Relaxed structures: FrLuS2

In FrLuS2, one Lu atom in 8 was replaced by Ca, Gd or Hf. All runs used one cell of 32 atoms, in which the atoms and the lattice relaxed.

FrLuS2 (P63/mmc), relaxed in PBEsol:
{"group": "P6_3/mmc", "cell": {"a": 3.969, "c": 16.077}, "sites": [["Fr", "2d", "1/3", "2/3", 0.75], ["Lu", "2a", 0, 0, 0], ["S", "4f", "1/3", "2/3", 0.0886]]}

Ca substituting for Lu in FrLuS2 (P63/mmc), 1 in 8, spin-polarized, relaxed in PBEsol:
{"group": "P-3m1", "cell": {"a": 7.979, "c": 16.032}, "sites": [["Ca", "1a", 0, 0, 0], ["Fr", "2d", "1/3", "2/3", 0.7491], ["Fr", "6i", 0.1663, 0.3326, 0.2485], ["Lu", "1b", 0, 0, 0.5], ["Lu", "3e", 0, 0.5, 0], ["Lu", "3f", 0, 0.5, 0.5], ["S", "2d", "1/3", "2/3", 0.0889], ["S", "2d", "1/3", "2/3", 0.4117], ["S", "6i", 0.1664, 0.3328, 0.5877], ["S", "6i", 0.1732, 0.3465, 0.9103]]}

Gd substituting for Lu in FrLuS2 (P63/mmc), 1 in 8, spin-polarized, relaxed in PBEsol:
{"group": "P-3m1", "cell": {"a": 7.968, "c": 16.086}, "sites": [["Fr", "2d", "1/3", "2/3", 0.7485], ["Fr", "6i", 0.1668, 0.3336, 0.2503], ["Gd", "1a", 0, 0, 0], ["Lu", "1b", 0, 0, 0.5], ["Lu", "3e", 0, 0.5, 0], ["Lu", "3f", 0, 0.5, 0.5], ["S", "2d", "1/3", "2/3", 0.0887], ["S", "2d", "1/3", "2/3", 0.4117], ["S", "6i", 0.1665, 0.3331, 0.5882], ["S", "6i", 0.17, 0.34, 0.9103]]}

Hf substituting for Lu in FrLuS2 (P63/mmc), 1 in 8, spin-polarized, relaxed in PBEsol:
{"group": "P-3m1", "cell": {"a": 7.866, "c": 16.093}, "sites": [["Fr", "2d", "1/3", "2/3", 0.7513], ["Fr", "6i", 0.1666, 0.3332, 0.251], ["Hf", "1a", 0, 0, 0], ["Lu", "1b", 0, 0, 0.5], ["Lu", "3e", 0, 0.5, 0], ["Lu", "3f", 0, 0.5, 0.5], ["S", "2d", "1/3", "2/3", 0.0884], ["S", "2d", "1/3", "2/3", 0.4108], ["S", "6i", 0.1603, 0.3206, 0.9128], ["S", "6i", 0.1669, 0.3337, 0.5895]]}
